Relaxed structures: Pb(111) on Mg-ended KMgF3(001) (cubic perovskite structure)

The metal film is strained to fit the substrate, and the learned potential PET-MAD placed it. DFT then relaxed the substrate's upper half and the film's two nearest planes, with the rest of the film rigid.

The interface (72 F, 24 K, 24 Mg and 48 Pb atoms), relaxed in r2SCAN+rVV10:
168
Lattice="3.9621 7.9243 0 -11.8864 7.9243 0 0 0 33.0138" pbc="T T F"
F -1.981 1.981 5.5
F -5.943 5.943 5.5
F -1.981 5.943 5.5
F 1.981 5.943 5.5
F -9.905 9.905 5.5
F -5.943 9.905 5.5
F -1.981 9.905 5.5
F -5.943 13.867 5.5
K 0 0 5.567
K -3.962 3.962 5.567
K 0.001 3.962 5.567
K -7.924 7.924 5.567
K -3.962 7.924 5.567
K 0.001 7.924 5.567
K -7.924 11.886 5.567
K -3.962 11.886 5.567
Mg -1.981 1.981 7.466
F 0 1.981 7.494
F -5.943 3.962 7.494
F -1.981 3.962 7.494
F 1.981 3.962 7.494
F -7.924 5.943 7.494
Mg -5.943 5.943 7.466
F -3.962 5.943 7.494
Mg -1.981 5.943 7.466
F 0 5.943 7.494
Mg 1.981 5.943 7.466
F -9.905 7.924 7.494
F -5.943 7.924 7.494
F -1.981 7.924 7.494
F 1.981 7.924 7.494
Mg -9.905 9.905 7.466
F -7.924 9.905 7.494
Mg -5.943 9.905 7.466
F -3.962 9.905 7.494
Mg -1.981 9.905 7.466
F 0 9.905 7.494
F -5.943 11.886 7.494
F -7.924 13.867 7.494
Mg -5.943 13.868 7.466
K 0 0 9.465
F -1.981 1.981 9.465
K -3.962 3.962 9.465
K 0 3.962 9.465
F -5.943 5.943 9.465
F -1.981 5.943 9.465
F 1.981 5.943 9.465
K -7.924 7.924 9.465
K -3.962 7.924 9.465
K 0 7.924 9.465
F -9.905 9.905 9.465
F -5.943 9.905 9.465
F -1.981 9.905 9.465
K -7.924 11.886 9.465
K -3.962 11.886 9.465
F -5.943 13.867 9.465
Mg -1.981 1.981 11.446
Mg -5.943 5.943 11.447
Mg -1.981 5.943 11.446
Mg 1.981 5.942 11.447
Mg -9.905 9.904 11.448
Mg -5.943 9.906 11.448
Mg -1.981 9.904 11.447
Mg -5.943 13.868 11.448
F 0 1.98 11.468
F -5.942 3.961 11.466
F -1.98 3.961 11.467
F 1.98 3.961 11.469
F -7.925 5.944 11.467
F -3.961 5.942 11.466
F 0.001 5.942 11.466
F -9.906 7.925 11.466
F -5.943 7.925 11.466
F -1.98 7.923 11.465
F 1.982 7.923 11.468
F -7.925 9.906 11.467
F -3.962 9.905 11.467
F 0.001 9.904 11.466
F -5.944 11.888 11.467
F -7.925 13.867 11.467
F -1.978 1.98 13.441
F -5.941 5.943 13.438
F -1.974 5.94 13.441
F 1.979 5.94 13.443
F -9.91 9.901 13.447
F -5.948 9.911 13.439
F -1.974 9.898 13.439
F -5.949 13.876 13.444
K -3.967 3.963 13.487
K -0.001 3.96 13.484
K -7.918 7.924 13.491
K -3.965 7.926 13.49
K -0.002 7.924 13.484
K 3.96 7.921 13.484
K -7.922 11.884 13.489
K -3.96 11.887 13.493
Mg -1.985 1.977 15.385
Mg -5.942 5.944 15.386
Mg -1.983 5.941 15.385
Mg 1.981 5.941 15.388
Mg -9.903 9.906 15.393
Mg -5.941 9.906 15.387
Mg -1.981 9.905 15.385
Mg -5.941 13.868 15.39
F -0.002 1.98 15.498
F -5.936 3.961 15.47
F -1.984 3.958 15.495
F 1.981 3.962 15.493
F -7.926 5.946 15.479
F -3.957 5.943 15.48
F -0.001 5.936 15.495
F -9.904 7.927 15.514
F -5.942 7.926 15.468
F -1.978 7.921 15.494
F 1.978 7.921 15.489
F -7.926 9.909 15.491
F -3.96 9.908 15.473
F 0.002 9.898 15.488
F -5.946 11.89 15.486
F -7.926 13.873 15.493
Pb -0.111 2.113 18.716
Pb -3.129 4.078 18.702
Pb 0.185 5.408 18.712
Pb -2.791 7.4 18.724
Pb -9.041 8.06 18.691
Pb 0.503 8.698 18.706
Pb -8.709 11.371 18.708
Pb -8.371 14.67 18.727
Pb -6.106 6.074 18.848
Pb -5.761 9.358 18.84
Pb -2.477 10.713 18.798
Pb -5.407 12.663 18.773
Pb -2.103 2.308 21.477
Pb 1.203 3.642 21.479
Pb -5.055 4.277 21.509
Pb -1.774 5.599 21.476
Pb -8.069 6.284 21.513
Pb 1.529 6.94 21.477
Pb -4.721 7.579 21.53
Pb -11.011 8.272 21.489
Pb -1.435 8.898 21.484
Pb -7.746 9.602 21.499
Pb -4.411 10.887 21.534
Pb -7.396 12.905 21.497
Pb -0.756 3.882 24.495
Pb 2.545 5.202 24.495
Pb -3.728 5.863 24.495
Pb -0.426 7.183 24.495
Pb -6.7 7.844 24.495
Pb 2.876 8.504 24.495
Pb -3.398 9.164 24.495
Pb -9.671 9.825 24.495
Pb -0.096 10.485 24.495
Pb -6.369 11.145 24.495
Pb -3.067 12.466 24.495
Pb -6.039 14.447 24.495
Pb 0.124 2.121 27.355
Pb -2.847 4.102 27.355
Pb 0.454 5.422 27.355
Pb -5.819 6.083 27.355
Pb -2.517 7.403 27.355
Pb -8.791 8.064 27.355
Pb 0.784 8.724 27.355
Pb -5.489 9.385 27.355
Pb -2.187 10.705 27.355
Pb -8.46 11.366 27.355
Pb -5.159 12.686 27.355
Pb -8.13 14.667 27.355

The strained film alone (48 Pb atoms), relaxed in r2SCAN+rVV10:
48
Lattice="3.9621 7.9243 0 -11.8864 7.9243 0 0 0 33.0138" pbc="T T F"
Pb -5.729 9.362 18.749
Pb -0.136 2.098 18.773
Pb -3.101 4.093 18.773
Pb 0.215 5.398 18.773
Pb -6.08 6.075 18.751
Pb -2.778 7.403 18.771
Pb -9.03 8.042 18.792
Pb 0.528 8.706 18.775
Pb -2.442 10.708 18.754
Pb -8.713 11.35 18.773
Pb -5.4 12.658 18.76
Pb -8.387 14.648 18.765
Pb -2.123 2.311 21.494
Pb 1.181 3.619 21.496
Pb -5.09 4.293 21.494
Pb -1.791 5.612 21.492
Pb -8.061 6.266 21.491
Pb 1.511 6.929 21.496
Pb -4.758 7.588 21.498
Pb -11.035 8.242 21.496
Pb -1.464 8.915 21.497
Pb -7.725 9.57 21.489
Pb -4.427 10.886 21.493
Pb -7.399 12.869 21.492
Pb -0.756 3.882 24.495
Pb 2.545 5.202 24.495
Pb -3.728 5.863 24.495
Pb -0.426 7.183 24.495
Pb -6.7 7.844 24.495
Pb 2.876 8.504 24.495
Pb -3.398 9.164 24.495
Pb -9.671 9.825 24.495
Pb -0.096 10.485 24.495
Pb -6.369 11.145 24.495
Pb -3.067 12.466 24.495
Pb -6.039 14.447 24.495
Pb 0.124 2.121 27.355
Pb -2.847 4.102 27.355
Pb 0.454 5.422 27.355
Pb -5.819 6.083 27.355
Pb -2.517 7.403 27.355
Pb -8.791 8.064 27.355
Pb 0.784 8.724 27.355
Pb -5.489 9.385 27.355
Pb -2.187 10.705 27.355
Pb -8.46 11.366 27.355
Pb -5.159 12.686 27.355
Pb -8.13 14.667 27.355

The substrate's slab alone (72 F, 24 K and 24 Mg atoms), relaxed in r2SCAN+rVV10:
120
Lattice="3.9621 7.9243 0 -11.8864 7.9243 0 0 0 33.0138" pbc="T T F"
F -1.981 1.981 5.5
F -5.943 5.943 5.5
F -1.981 5.943 5.5
F 1.981 5.943 5.5
F -9.905 9.905 5.5
F -5.943 9.905 5.5
F -1.981 9.905 5.5
F -5.943 13.867 5.5
K 0 0 5.567
K -3.962 3.962 5.567
K 0.001 3.962 5.567
K -7.924 7.924 5.567
K -3.962 7.924 5.567
K 0.001 7.924 5.567
K -7.924 11.886 5.567
K -3.962 11.886 5.567
Mg -1.981 1.981 7.466
F 0 1.981 7.494
F -5.943 3.962 7.494
F -1.981 3.962 7.494
F 1.981 3.962 7.494
F -7.924 5.943 7.494
Mg -5.943 5.943 7.466
F -3.962 5.943 7.494
Mg -1.981 5.943 7.466
F 0 5.943 7.494
Mg 1.981 5.943 7.466
F -9.905 7.924 7.494
F -5.943 7.924 7.494
F -1.981 7.924 7.494
F 1.981 7.924 7.494
Mg -9.905 9.905 7.466
F -7.924 9.905 7.494
Mg -5.943 9.905 7.466
F -3.962 9.905 7.494
Mg -1.981 9.905 7.466
F 0 9.905 7.494
F -5.943 11.886 7.494
F -7.924 13.867 7.494
Mg -5.943 13.868 7.466
K 0 0 9.465
F -1.981 1.981 9.465
K -3.962 3.962 9.465
K 0 3.962 9.465
F -5.943 5.943 9.465
F -1.981 5.943 9.465
F 1.981 5.943 9.465
K -7.924 7.924 9.465
K -3.962 7.924 9.465
K 0 7.924 9.465
F -9.905 9.905 9.465
F -5.943 9.905 9.465
F -1.981 9.905 9.465
K -7.924 11.886 9.465
K -3.962 11.886 9.465
F -5.943 13.867 9.465
Mg -1.981 1.981 11.44
Mg -5.943 5.943 11.44
Mg -1.981 5.943 11.44
Mg 1.981 5.943 11.44
Mg -9.905 9.905 11.44
Mg -5.943 9.905 11.44
Mg -1.981 9.905 11.44
Mg -5.943 13.867 11.44
F 0 1.981 11.456
F -5.943 3.962 11.456
F -1.981 3.962 11.456
F 1.981 3.962 11.456
F -7.924 5.943 11.456
F -3.962 5.943 11.456
F 0 5.943 11.456
F -9.905 7.924 11.456
F -5.943 7.924 11.456
F -1.981 7.924 11.456
F 1.981 7.924 11.456
F -7.924 9.905 11.456
F -3.962 9.905 11.456
F 0 9.905 11.456
F -5.943 11.886 11.456
F -7.924 13.867 11.456
F -1.981 1.981 13.423
F -5.943 5.943 13.423
F -1.981 5.943 13.423
F 1.981 5.943 13.423
F -9.905 9.905 13.423
F -5.943 9.905 13.423
F -1.981 9.905 13.423
F -5.943 13.867 13.423
K 0 0 13.481
K -3.962 3.962 13.481
K 0 3.962 13.481
K -7.924 7.924 13.481
K -3.962 7.924 13.481
K 0 7.924 13.481
K -7.924 11.886 13.481
K -3.962 11.886 13.481
Mg -1.981 1.981 15.359
Mg -5.943 5.943 15.359
Mg -1.981 5.943 15.359
Mg 1.981 5.943 15.359
Mg -9.905 9.905 15.359
Mg -5.943 9.905 15.359
Mg -1.981 9.905 15.359
Mg -5.943 13.867 15.359
F 0 1.981 15.471
F -5.943 3.962 15.471
F -1.981 3.962 15.471
F 1.981 3.962 15.471
F -7.924 5.943 15.471
F -3.962 5.943 15.471
F 0 5.943 15.471
F -9.905 7.924 15.471
F -5.943 7.924 15.471
F -1.981 7.924 15.471
F 1.981 7.924 15.471
F -7.924 9.905 15.471
F -3.962 9.905 15.471
F 0 9.905 15.471
F -5.943 11.886 15.471
F -7.924 13.867 15.471

The strained film alone (48 Pb atoms), relaxed in r2SCAN+rVV10:
48
Lattice="3.9621 7.9243 0 -11.8864 7.9243 0 0 0 33.0138" pbc="T T F"
Pb -0.595 2.149 17.72
Pb -3.566 4.13 17.72
Pb -0.265 5.451 17.72
Pb -6.538 6.111 17.72
Pb 3.037 6.772 17.72
Pb -3.236 7.432 17.72
Pb -9.51 8.092 17.72
Pb 0.066 8.753 17.72
Pb -6.208 9.413 17.72
Pb -2.906 10.734 17.72
Pb -9.179 11.394 17.72
Pb -5.878 12.715 17.72
Pb -2.523 2.349 20.451
Pb 0.779 3.669 20.451
Pb -5.494 4.33 20.451
Pb -2.192 5.65 20.451
Pb -8.466 6.311 20.451
Pb 1.109 6.971 20.451
Pb -5.164 7.632 20.451
Pb -11.437 8.292 20.451
Pb -1.862 8.952 20.451
Pb -8.136 9.613 20.451
Pb -4.834 10.933 20.451
Pb -7.805 12.914 20.451
Pb -1.013 3.884 23.486
Pb 2.288 5.204 23.486
Pb -3.985 5.865 23.486
Pb -0.683 7.185 23.486
Pb -6.956 7.846 23.486
Pb 2.619 8.506 23.486
Pb -3.655 9.166 23.486
Pb -9.928 9.827 23.486
Pb -0.353 10.487 23.486
Pb -6.626 11.147 23.486
Pb -3.324 12.468 23.486
Pb -6.296 14.449 23.486
Pb -0.133 2.123 26.346
Pb -3.104 4.104 26.346
Pb 0.197 5.424 26.346
Pb -6.076 6.085 26.346
Pb -2.774 7.405 26.346
Pb -9.048 8.066 26.346
Pb 0.528 8.726 26.346
Pb -5.746 9.387 26.346
Pb -2.444 10.707 26.346
Pb -8.717 11.368 26.346
Pb -5.416 12.688 26.346
Pb -8.387 14.669 26.346
